Relaxed structures from a DFT study of Nb at the Σ7 (321)[-111] symmetric tilt grain boundary in bcc Mo

They can include metastable forms and reference structures, such as a clean host or a free molecule. Learned potentials proposed many of the starting structures, and made any amorphous part.

A periodic cell (Mo149Nb), relaxed in r2SCAN with the first 20 atoms held:
150
Lattice="7.2764 6.8065 0 -6.3669 6.8065 0 0 0 25.7458" pbc="T T T"
Mo -0.894 1.156 0.536
Mo -4.533 7.961 0.536
Mo -1.804 7.962 0.536
Mo 0.925 7.962 0.536
Mo 3.654 7.962 0.536
Mo -1.869 3.673 0.943
Mo 0.859 3.672 0.943
Mo 3.588 3.673 0.943
Mo -0.05 10.479 0.943
Mo 2.678 10.479 0.943
Mo 0.036 1.312 23.963
Mo -3.602 8.119 23.963
Mo -0.873 8.119 23.963
Mo 1.855 8.119 23.963
Mo 4.584 8.119 23.963
Mo -2.767 5.698 24.999
Mo -0.039 5.698 24.999
Mo 2.69 5.698 24.999
Mo 5.419 5.698 24.999
Mo 1.78 12.504 24.999
Mo -5.471 5.992 2.042
Mo -2.742 5.992 2.043
Mo -0.014 5.992 2.042
Mo 2.715 5.992 2.042
Mo 5.444 5.992 2.042
Mo -0.017 1.676 2.898
Mo -3.655 8.482 2.897
Mo -0.926 8.482 2.897
Mo 1.803 8.481 2.897
Mo 4.531 8.482 2.898
Mo -3.645 4.061 3.635
Mo -0.916 4.061 3.635
Mo 1.812 4.061 3.635
Mo -1.826 10.867 3.635
Mo 0.903 10.867 3.635
Mo -4.574 6.492 4.537
Mo -1.845 6.492 4.537
Mo 0.885 6.492 4.537
Mo 3.613 6.491 4.538
Mo 6.341 6.491 4.538
Mo -1.843 2.124 5.372
Mo 0.886 2.124 5.371
Mo -2.751 8.93 5.371
Mo -0.022 8.93 5.371
Mo 2.705 8.931 5.372
Mo -2.742 4.54 6.191
Mo -0.013 4.54 6.192
Mo 2.715 4.54 6.192
Mo -0.924 11.347 6.191
Mo 1.804 11.346 6.191
Mo -0.019 0.173 7.048
Mo -3.656 6.98 7.046
Mo -0.925 6.979 7.047
Mo 1.805 6.979 7.048
Mo 4.53 6.979 7.049
Mo -0.928 2.598 7.912
Mo 1.803 2.597 7.912
Mo -1.834 9.403 7.911
Mo 0.893 9.403 7.913
Mo 3.62 9.405 7.914
Mo -4.562 5.01 8.701
Mo -1.831 5.01 8.701
Mo 0.9 5.011 8.706
Mo 3.628 5.009 8.707
Mo -0.014 11.816 8.706
Mo -5.466 7.468 9.559
Mo -2.731 7.466 9.554
Mo 0.003 7.465 9.557
Mo 2.725 7.468 9.565
Mo 5.449 7.469 9.562
Mo -0.004 3.048 10.509
Mo 2.724 3.041 10.502
Mo -2.732 3.056 10.513
Mo -0.918 9.851 10.515
Mo 1.811 9.858 10.513
Mo 1.788 5.438 11.117
Mo 4.509 5.445 11.117
Mo -3.683 5.451 11.1
Mo -0.946 5.455 11.106
Mo 0.866 12.258 11.108
Mo -0.883 1.11 12.106
Mo -4.522 7.901 12.093
Mo -1.783 7.869 12.084
Mo 0.937 7.913 12.108
Mo 3.668 7.924 12.107
Mo -2.761 5.692 13.421
Mo -0.027 5.704 13.425
Mo 5.433 5.738 13.433
Mo 2.692 5.773 13.436
Mo 1.792 12.522 13.426
Nb -2.704 10.022 13.69
Mo -1.777 3.172 13.793
Mo 0.909 3.19 13.771
Mo 0.078 9.985 13.774
Mo 2.762 9.98 13.781
Mo -1.809 7.648 14.917
Mo -4.535 7.671 14.913
Mo 0.912 7.667 14.925
Mo 3.652 7.676 14.932
Mo 6.382 7.669 14.924
Mo -3.63 5.151 15.772
Mo -0.902 5.156 15.773
Mo 1.832 5.152 15.774
Mo 4.562 5.155 15.776
Mo 0.921 11.958 15.773
Mo 0 2.769 16.51
Mo 2.724 2.768 16.51
Mo -0.917 9.576 16.504
Mo 1.817 9.576 16.513
Mo 4.548 9.577 16.512
Mo -5.438 7.132 17.411
Mo -2.708 7.134 17.409
Mo 0.02 7.135 17.414
Mo 2.746 7.135 17.416
Mo 5.478 7.13 17.413
Mo -1.803 4.69 18.248
Mo 0.924 4.691 18.247
Mo 3.655 4.689 18.248
Mo 0.018 11.493 18.249
Mo 2.746 11.495 18.248
Mo -0.901 2.266 19.067
Mo 1.83 2.265 19.061
Mo -1.81 9.072 19.064
Mo 0.917 9.072 19.065
Mo 3.647 9.071 19.067
Mo -3.626 6.627 19.923
Mo -0.898 6.626 19.924
Mo 1.831 6.625 19.925
Mo 4.56 6.625 19.925
Mo 0.922 13.432 19.923
Mo -2.715 4.192 20.793
Mo 0.014 4.191 20.791
Mo 2.742 4.191 20.791
Mo -0.896 10.998 20.792
Mo 1.833 10.998 20.792
Mo 0.914 1.78 21.575
Mo -2.724 8.587 21.573
Mo 0.005 8.586 21.575
Mo 2.734 8.586 21.575
Mo 5.463 8.586 21.574
Mo -4.547 6.111 22.435
Mo -1.818 6.111 22.435
Mo 0.91 6.111 22.435
Mo 3.639 6.111 22.436
Mo 6.368 6.111 22.436
Mo -0.918 3.731 23.406
Mo 1.81 3.73 23.406
Mo -1.827 10.537 23.406
Mo 0.902 10.537 23.406
Mo 3.63 10.537 23.406

A periodic cell (Mo149Nb), relaxed in r2SCAN with the first 20 atoms held:
150
Lattice="7.2764 6.8065 0 -6.3669 6.8065 0 0 0 25.7458" pbc="T T T"
Mo -0.894 1.156 0.536
Mo -4.533 7.961 0.536
Mo -1.804 7.962 0.536
Mo 0.925 7.962 0.536
Mo 3.654 7.962 0.536
Mo -1.869 3.673 0.943
Mo 0.859 3.672 0.943
Mo 3.588 3.673 0.943
Mo -0.05 10.479 0.943
Mo 2.678 10.479 0.943
Mo 0.036 1.312 23.963
Mo -3.602 8.119 23.963
Mo -0.873 8.119 23.963
Mo 1.855 8.119 23.963
Mo 4.584 8.119 23.963
Mo -2.767 5.698 24.999
Mo -0.039 5.698 24.999
Mo 2.69 5.698 24.999
Mo 5.419 5.698 24.999
Mo 1.78 12.504 24.999
Mo -5.476 6.009 2.044
Mo -2.748 6.008 2.044
Mo -0.019 6.008 2.043
Mo 2.71 6.009 2.044
Mo 5.439 6.008 2.043
Mo -0.024 1.704 2.894
Mo -3.663 8.511 2.896
Mo -0.933 8.51 2.894
Mo 1.796 8.51 2.894
Mo 4.525 8.51 2.894
Mo -3.652 4.091 3.635
Mo -0.923 4.091 3.636
Mo 1.805 4.092 3.636
Mo -1.832 10.898 3.635
Mo 0.896 10.897 3.634
Mo -4.582 6.533 4.536
Mo -1.854 6.532 4.535
Mo 0.875 6.531 4.535
Mo 3.605 6.531 4.535
Mo 6.333 6.532 4.537
Mo -1.85 2.171 5.371
Mo 0.879 2.171 5.376
Mo -2.761 8.977 5.37
Mo -0.033 8.977 5.371
Mo 2.697 8.976 5.371
Mo -2.753 4.593 6.189
Mo -0.025 4.595 6.188
Mo 2.705 4.593 6.187
Mo -0.932 11.397 6.187
Mo 1.796 11.398 6.188
Mo -0.028 0.229 7.047
Mo -3.667 7.038 7.046
Mo -0.939 7.04 7.043
Mo 1.791 7.04 7.044
Mo 4.521 7.036 7.046
Mo -0.94 2.66 7.916
Mo 1.782 2.66 7.911
Mo -1.856 9.469 7.92
Mo 0.879 9.468 7.913
Mo 3.61 9.468 7.915
Mo -4.57 5.07 8.692
Mo -1.843 5.076 8.69
Mo 0.886 5.071 8.69
Mo 3.618 5.075 8.69
Mo -0.019 11.877 8.691
Mo -5.473 7.547 9.564
Mo -2.746 7.538 9.561
Mo 5.445 7.547 9.556
Mo -0.023 7.556 9.552
Mo 2.714 7.557 9.552
Mo -2.731 3.111 10.538
Mo -0.894 9.915 10.549
Mo 1.81 9.917 10.537
Mo -0.028 3.117 10.552
Nb 2.717 3.128 10.618
Mo -3.692 5.521 11.079
Mo -0.969 5.538 11.075
Mo 4.505 5.549 11.071
Mo 1.748 5.59 11.07
Mo 0.858 12.332 11.078
Mo -0.893 1.118 12.131
Mo -1.78 7.917 12.143
Mo 0.942 7.927 12.134
Mo 3.669 7.933 12.131
Mo -4.545 7.885 12.157
Mo -2.741 5.616 13.4
Mo -0.012 5.61 13.391
Mo 2.717 5.595 13.381
Mo 5.439 5.623 13.397
Mo 1.801 12.441 13.399
Mo -1.771 3.116 13.835
Mo 0.956 3.105 13.835
Mo -2.675 9.908 13.848
Mo 0.051 9.924 13.845
Mo 2.776 9.924 13.833
Mo -4.525 7.582 14.935
Mo -1.799 7.578 14.924
Mo 0.929 7.58 14.912
Mo 3.652 7.583 14.911
Mo 6.383 7.585 14.918
Mo -3.621 5.093 15.769
Mo -0.889 5.094 15.767
Mo 1.839 5.093 15.762
Mo 4.565 5.095 15.766
Mo 0.927 11.902 15.768
Mo 0.008 2.707 16.515
Mo 2.738 2.707 16.52
Mo -0.897 9.512 16.516
Mo 1.829 9.512 16.514
Mo 4.556 9.512 16.512
Mo -5.431 7.079 17.415
Mo -2.699 7.077 17.416
Mo 0.03 7.078 17.411
Mo 2.756 7.079 17.409
Mo 5.482 7.079 17.41
Mo -1.795 4.64 18.248
Mo 0.934 4.64 18.248
Mo 3.662 4.64 18.247
Mo 0.023 11.446 18.248
Mo 2.752 11.446 18.249
Mo -0.896 2.222 19.066
Mo 1.833 2.222 19.067
Mo -1.804 9.028 19.067
Mo 0.924 9.028 19.066
Mo 3.652 9.028 19.065
Mo -3.622 6.588 19.925
Mo -0.892 6.588 19.925
Mo 1.836 6.588 19.923
Mo 4.564 6.588 19.924
Mo 0.925 13.395 19.924
Mo -2.711 4.163 20.794
Mo 0.018 4.163 20.794
Mo 2.746 4.163 20.794
Mo -0.892 10.969 20.794
Mo 1.836 10.969 20.794
Mo 0.918 1.754 21.574
Mo -2.72 8.56 21.574
Mo 0.009 8.56 21.574
Mo 2.738 8.56 21.573
Mo 5.466 8.56 21.574
Mo -4.545 6.094 22.438
Mo -1.816 6.094 22.438
Mo 0.912 6.094 22.438
Mo 3.64 6.095 22.438
Mo 6.369 6.095 22.437
Mo -0.915 3.722 23.41
Mo 1.814 3.722 23.409
Mo -1.824 10.528 23.409
Mo 0.904 10.528 23.409
Mo 3.633 10.528 23.409

A periodic cell (Mo149Nb), relaxed in r2SCAN with the first 20 atoms held:
150
Lattice="7.2764 6.8065 0 -6.3669 6.8065 0 0 0 25.7458" pbc="T T T"
Mo -0.894 1.156 0.536
Mo -4.533 7.961 0.536
Mo -1.804 7.962 0.536
Mo 0.925 7.962 0.536
Mo 3.654 7.962 0.536
Mo -1.869 3.673 0.943
Mo 0.859 3.672 0.943
Mo 3.588 3.673 0.943
Mo -0.05 10.479 0.943
Mo 2.678 10.479 0.943
Mo 0.036 1.312 23.963
Mo -3.602 8.119 23.963
Mo -0.873 8.119 23.963
Mo 1.855 8.119 23.963
Mo 4.584 8.119 23.963
Mo -2.767 5.698 24.999
Mo -0.039 5.698 24.999
Mo 2.69 5.698 24.999
Mo 5.419 5.698 24.999
Mo 1.78 12.504 24.999
Mo -5.471 6.001 2.041
Mo -2.741 6.001 2.04
Mo -0.013 6.001 2.041
Mo 2.716 6.001 2.041
Mo 5.444 6.001 2.041
Mo -0.017 1.691 2.894
Mo -3.655 8.497 2.895
Mo -0.927 8.497 2.894
Mo 1.803 8.497 2.894
Mo 4.531 8.497 2.894
Mo -3.644 4.078 3.633
Mo -0.915 4.076 3.634
Mo 1.813 4.077 3.633
Mo -1.825 10.884 3.633
Mo 0.904 10.884 3.632
Mo -4.572 6.514 4.533
Mo -1.844 6.514 4.535
Mo 0.886 6.513 4.532
Mo 3.615 6.513 4.533
Mo 6.343 6.514 4.534
Mo 0.888 2.149 5.372
Mo -1.841 2.15 5.368
Mo -2.751 8.956 5.369
Mo -0.021 8.956 5.367
Mo 2.708 8.956 5.367
Mo -2.74 4.57 6.187
Mo -0.012 4.57 6.187
Mo 2.718 4.569 6.186
Mo -0.921 11.375 6.186
Mo 1.808 11.376 6.187
Mo -0.014 0.207 7.044
Mo -3.651 7.012 7.048
Mo -0.921 7.011 7.04
Mo 1.806 7.012 7.041
Mo 4.535 7.011 7.043
Mo -0.927 2.635 7.914
Mo 1.799 2.638 7.91
Mo -1.836 9.439 7.907
Mo 0.899 9.438 7.904
Mo 3.624 9.44 7.912
Mo -4.557 5.043 8.694
Mo -1.826 5.046 8.694
Mo 0.904 5.046 8.691
Mo 3.629 5.048 8.692
Mo -0.009 11.848 8.694
Mo -2.737 7.51 9.544
Mo -5.463 7.513 9.555
Mo 0.003 7.515 9.554
Mo 2.732 7.513 9.552
Mo 5.455 7.513 9.559
Mo -2.724 3.085 10.527
Mo 0.003 3.089 10.518
Mo 2.732 3.081 10.521
Mo -0.887 9.907 10.487
Mo 1.832 9.898 10.516
Mo -3.677 5.504 11.09
Mo -0.942 5.492 11.088
Mo 1.782 5.497 11.087
Mo 4.508 5.5 11.089
Mo 0.869 12.305 11.088
Mo -0.866 1.118 12.117
Mo -4.54 7.924 12.122
Nb -1.762 7.942 12.147
Mo 0.993 7.933 12.114
Mo 3.674 7.923 12.118
Mo -2.752 5.637 13.414
Mo -0.026 5.647 13.409
Mo 2.704 5.658 13.41
Mo 5.436 5.669 13.409
Mo 1.8 12.469 13.409
Mo -1.787 3.131 13.821
Mo 0.937 3.145 13.831
Mo 0.029 9.961 13.839
Mo 2.757 9.95 13.829
Mo -2.706 9.985 13.878
Mo -4.541 7.617 14.917
Mo 0.892 7.62 14.909
Mo 3.633 7.618 14.918
Mo 6.369 7.616 14.917
Mo -1.825 7.609 14.959
Mo -3.636 5.113 15.777
Mo -0.903 5.116 15.775
Mo 1.821 5.126 15.776
Mo 4.553 5.127 15.777
Mo 0.915 11.926 15.771
Mo -0.006 2.732 16.513
Mo 2.719 2.739 16.521
Mo -0.913 9.543 16.526
Mo 1.812 9.538 16.514
Mo 4.541 9.537 16.514
Mo -5.443 7.103 17.414
Mo -2.713 7.101 17.416
Mo 0.019 7.103 17.42
Mo 2.74 7.105 17.413
Mo 5.471 7.103 17.413
Mo -1.806 4.66 18.253
Mo 0.921 4.661 18.253
Mo 3.649 4.663 18.253
Mo 0.014 11.468 18.251
Mo 2.742 11.467 18.252
Mo -0.906 2.24 19.068
Mo 1.823 2.24 19.069
Mo -1.815 9.048 19.071
Mo 0.915 9.048 19.07
Mo 3.642 9.047 19.068
Mo -3.63 6.604 19.929
Mo -0.901 6.605 19.927
Mo 1.828 6.605 19.928
Mo 4.556 6.605 19.926
Mo 0.918 13.411 19.926
Mo -2.718 4.175 20.796
Mo 0.011 4.175 20.796
Mo 2.739 4.176 20.796
Mo -0.899 10.982 20.796
Mo 1.83 10.982 20.796
Mo 0.912 1.766 21.576
Mo -2.725 8.572 21.576
Mo 0.003 8.572 21.576
Mo 2.732 8.572 21.576
Mo 5.46 8.572 21.575
Mo -4.549 6.102 22.437
Mo -1.82 6.101 22.439
Mo 0.908 6.102 22.438
Mo 3.638 6.102 22.439
Mo 6.366 6.102 22.438
Mo -0.918 3.725 23.409
Mo 1.811 3.726 23.408
Mo -1.827 10.532 23.409
Mo 0.902 10.532 23.408
Mo 3.63 10.532 23.408

A periodic cell (Mo149Nb), relaxed in r2SCAN with the first 20 atoms held:
150
Lattice="7.2764 6.8065 0 -6.3669 6.8065 0 0 0 25.7458" pbc="T T T"
Mo -0.894 1.156 0.536
Mo -4.533 7.961 0.536
Mo -1.804 7.962 0.536
Mo 0.925 7.962 0.536
Mo 3.654 7.962 0.536
Mo -1.869 3.673 0.943
Mo 0.859 3.672 0.943
Mo 3.588 3.673 0.943
Mo -0.05 10.479 0.943
Mo 2.678 10.479 0.943
Mo 0.036 1.312 23.963
Mo -3.602 8.119 23.963
Mo -0.873 8.119 23.963
Mo 1.855 8.119 23.963
Mo 4.584 8.119 23.963
Mo -2.767 5.698 24.999
Mo -0.039 5.698 24.999
Mo 2.69 5.698 24.999
Mo 5.419 5.698 24.999
Mo 1.78 12.504 24.999
Mo -5.472 6.001 2.042
Mo -2.744 6.001 2.043
Mo -0.015 6.001 2.042
Mo 2.713 6.001 2.042
Mo 5.442 6.001 2.042
Mo -0.019 1.691 2.896
Mo -3.657 8.497 2.895
Mo -0.928 8.497 2.895
Mo 1.8 8.497 2.895
Mo 4.529 8.497 2.895
Mo -3.647 4.077 3.635
Mo -0.918 4.077 3.634
Mo 1.811 4.077 3.634
Mo -1.828 10.884 3.634
Mo 0.901 10.884 3.634
Mo -4.576 6.514 4.536
Mo -1.847 6.513 4.534
Mo 0.882 6.514 4.535
Mo 3.611 6.514 4.535
Mo 6.339 6.514 4.535
Mo -1.845 2.149 5.371
Mo 0.883 2.15 5.37
Mo -2.755 8.956 5.369
Mo -0.026 8.956 5.37
Mo 2.703 8.956 5.37
Mo -2.745 4.568 6.188
Mo -0.016 4.568 6.187
Mo 2.713 4.569 6.188
Mo -0.926 11.376 6.187
Mo 1.802 11.375 6.187
Mo -0.02 0.206 7.046
Mo -3.658 7.013 7.044
Mo -0.929 7.012 7.044
Mo 1.801 7.012 7.044
Mo 4.529 7.012 7.047
Mo -0.931 2.633 7.916
Mo 1.798 2.634 7.914
Mo -1.839 9.44 7.912
Mo 0.89 9.44 7.913
Mo 3.617 9.439 7.916
Mo -4.562 5.044 8.692
Mo -1.833 5.043 8.693
Mo 0.896 5.045 8.693
Mo 3.625 5.046 8.693
Mo -0.013 11.851 8.695
Mo -0.002 7.511 9.55
Mo -5.466 7.515 9.559
Mo -2.737 7.513 9.556
Mo 2.72 7.513 9.561
Mo 5.449 7.514 9.561
Mo -2.733 3.084 10.531
Mo 0 3.082 10.532
Mo 2.724 3.09 10.521
Mo -0.912 9.894 10.515
Mo 1.813 9.888 10.529
Mo -3.691 5.495 11.077
Mo -0.951 5.498 11.079
Mo 1.778 5.498 11.082
Mo 4.507 5.497 11.086
Mo 0.865 12.304 11.087
Mo -0.874 1.116 12.122
Mo -4.502 7.925 12.129
Mo -1.79 7.916 12.068
Mo 0.924 7.917 12.125
Mo 3.662 7.92 12.121
Mo -2.763 5.624 13.385
Mo -0.016 5.641 13.399
Mo 2.713 5.656 13.402
Mo 5.439 5.677 13.411
Mo 1.793 12.469 13.407
Mo -1.777 3.131 13.822
Mo 0.945 3.141 13.816
Mo 2.77 9.943 13.806
Mo -2.709 9.995 13.808
Mo 0.056 9.962 13.795
Mo -4.56 7.619 14.921
Nb -1.805 7.636 14.883
Mo 0.949 7.618 14.921
Mo 3.645 7.618 14.921
Mo 6.381 7.621 14.926
Mo -3.629 5.12 15.764
Mo -0.895 5.116 15.769
Mo 1.83 5.123 15.772
Mo 4.56 5.126 15.77
Mo 0.921 11.925 15.768
Mo -0.003 2.742 16.517
Mo 2.724 2.739 16.511
Mo 1.821 9.543 16.512
Mo 4.546 9.541 16.513
Mo -0.902 9.552 16.523
Mo -5.439 7.102 17.416
Mo -2.716 7.101 17.423
Mo 0.021 7.106 17.412
Mo 2.752 7.104 17.418
Mo 5.477 7.104 17.413
Mo -1.802 4.662 18.249
Mo 3.653 4.664 18.249
Mo 0.016 11.465 18.246
Mo 2.745 11.466 18.248
Mo 0.927 4.664 18.252
Mo -0.902 2.244 19.066
Mo 1.824 2.245 19.067
Mo -1.812 9.049 19.068
Mo 0.919 9.048 19.069
Mo 3.646 9.05 19.067
Mo -3.624 6.605 19.921
Mo -0.896 6.606 19.928
Mo 1.832 6.606 19.927
Mo 4.561 6.605 19.926
Mo 0.922 13.412 19.925
Mo -2.715 4.177 20.793
Mo 0.013 4.176 20.794
Mo 2.743 4.176 20.794
Mo -0.896 10.982 20.793
Mo 1.833 10.984 20.792
Mo 0.916 1.765 21.573
Mo -2.724 8.572 21.574
Mo 0.006 8.573 21.575
Mo 2.735 8.572 21.575
Mo 5.463 8.573 21.575
Mo -4.547 6.102 22.439
Mo -1.819 6.103 22.436
Mo 0.911 6.102 22.438
Mo 3.639 6.102 22.438
Mo 6.368 6.102 22.437
Mo -0.917 3.726 23.407
Mo 1.812 3.726 23.408
Mo -1.826 10.532 23.408
Mo 0.902 10.532 23.408
Mo 3.631 10.533 23.407

A periodic cell (Mo149Nb), relaxed in r2SCAN with the first 20 atoms held:
150
Lattice="7.2764 6.8065 0 -6.3669 6.8065 0 0 0 25.7458" pbc="T T T"
Mo -0.894 1.156 0.536
Mo -4.533 7.961 0.536
Mo -1.804 7.962 0.536
Mo 0.925 7.962 0.536
Mo 3.654 7.962 0.536
Mo -1.869 3.673 0.943
Mo 0.859 3.672 0.943
Mo 3.588 3.673 0.943
Mo -0.05 10.479 0.943
Mo 2.678 10.479 0.943
Mo 0.036 1.312 23.963
Mo -3.602 8.119 23.963
Mo -0.873 8.119 23.963
Mo 1.855 8.119 23.963
Mo 4.584 8.119 23.963
Mo -2.767 5.698 24.999
Mo -0.039 5.698 24.999
Mo 2.69 5.698 24.999
Mo 5.419 5.698 24.999
Mo 1.78 12.504 24.999
Mo -5.472 5.999 2.042
Mo -2.743 5.999 2.042
Mo -0.015 5.999 2.042
Mo 2.714 5.999 2.042
Mo 5.442 5.999 2.042
Mo -0.019 1.688 2.896
Mo -3.657 8.494 2.896
Mo -0.928 8.494 2.896
Mo 1.801 8.494 2.896
Mo 4.529 8.494 2.896
Mo -3.646 4.074 3.635
Mo -0.918 4.074 3.634
Mo 1.811 4.074 3.634
Mo -1.827 10.88 3.634
Mo 0.901 10.88 3.635
Mo -4.575 6.509 4.536
Mo -1.846 6.509 4.535
Mo 0.882 6.509 4.536
Mo 3.611 6.51 4.536
Mo 6.339 6.51 4.536
Mo -1.845 2.145 5.371
Mo 0.884 2.145 5.37
Mo -2.754 8.951 5.37
Mo -0.025 8.951 5.37
Mo 2.703 8.951 5.371
Mo -2.744 4.563 6.188
Mo -0.016 4.563 6.188
Mo 2.713 4.563 6.188
Mo -0.926 11.37 6.188
Mo 1.803 11.37 6.189
Mo -0.019 0.199 7.046
Mo -3.657 7.006 7.045
Mo -0.928 7.006 7.045
Mo 1.801 7.006 7.046
Mo 4.529 7.006 7.047
Mo -0.93 2.626 7.914
Mo 1.799 2.627 7.913
Mo -1.839 9.433 7.913
Mo 0.889 9.433 7.914
Mo 3.617 9.433 7.915
Mo -4.562 5.038 8.695
Mo -1.833 5.038 8.694
Mo 0.897 5.038 8.695
Mo 3.626 5.038 8.696
Mo -0.013 11.844 8.696
Mo -5.465 7.504 9.557
Mo -2.735 7.504 9.555
Mo -0.006 7.505 9.556
Mo 2.722 7.505 9.56
Mo 5.45 7.505 9.559
Mo -2.732 3.078 10.524
Mo -0.003 3.077 10.523
Mo 2.726 3.079 10.518
Mo -0.913 9.883 10.523
Mo 1.815 9.884 10.525
Mo -3.682 5.487 11.086
Mo -0.951 5.489 11.085
Mo 1.778 5.487 11.088
Mo 4.506 5.487 11.09
Mo 0.866 12.295 11.088
Mo -0.878 1.113 12.115
Mo -4.514 7.919 12.105
Mo -1.791 7.91 12.107
Mo 0.937 7.917 12.117
Mo 3.667 7.917 12.116
Mo -2.75 5.662 13.403
Mo -0.023 5.663 13.402
Mo 2.709 5.671 13.405
Mo 5.434 5.67 13.411
Mo 1.796 12.477 13.41
Mo -1.775 3.147 13.8
Mo 0.95 3.15 13.793
Mo -2.682 9.956 13.774
Mo 0.047 9.955 13.795
Mo 2.772 9.953 13.808
Mo -4.551 7.61 14.894
Mo -1.799 7.62 14.904
Mo 0.929 7.619 14.913
Mo 3.653 7.632 14.914
Mo 6.375 7.627 14.913
Mo -3.626 5.121 15.764
Mo -0.899 5.126 15.762
Mo 4.564 5.133 15.768
Mo 1.822 5.151 15.763
Mo 0.921 11.93 15.767
Mo -0.018 2.743 16.507
Nb 2.73 2.735 16.496
Mo -0.888 9.543 16.503
Mo 1.818 9.545 16.508
Mo 4.554 9.548 16.51
Mo -5.441 7.102 17.41
Mo -2.705 7.096 17.411
Mo 0.021 7.11 17.412
Mo 2.751 7.114 17.412
Mo 5.479 7.109 17.411
Mo -1.803 4.67 18.247
Mo 0.924 4.671 18.247
Mo 0.019 11.47 18.247
Mo 2.745 11.47 18.245
Mo 3.661 4.675 18.254
Mo -0.903 2.245 19.067
Mo 1.821 2.243 19.078
Mo -1.808 9.051 19.069
Mo 0.919 9.052 19.067
Mo 3.647 9.053 19.063
Mo -3.627 6.607 19.925
Mo -0.898 6.61 19.927
Mo 1.831 6.611 19.926
Mo 4.56 6.606 19.922
Mo 0.92 13.412 19.923
Mo -2.716 4.179 20.792
Mo 0.011 4.183 20.794
Mo 2.742 4.179 20.795
Mo -0.894 10.984 20.795
Mo 1.833 10.985 20.792
Mo 0.916 1.768 21.571
Mo -2.722 8.575 21.576
Mo 0.007 8.574 21.576
Mo 2.735 8.573 21.574
Mo 5.463 8.576 21.574
Mo -4.547 6.104 22.436
Mo -1.819 6.105 22.437
Mo 0.91 6.104 22.437
Mo 3.639 6.104 22.437
Mo 6.367 6.104 22.436
Mo -0.916 3.726 23.405
Mo 1.812 3.727 23.407
Mo -1.826 10.533 23.407
Mo 0.903 10.533 23.407
Mo 3.631 10.533 23.408
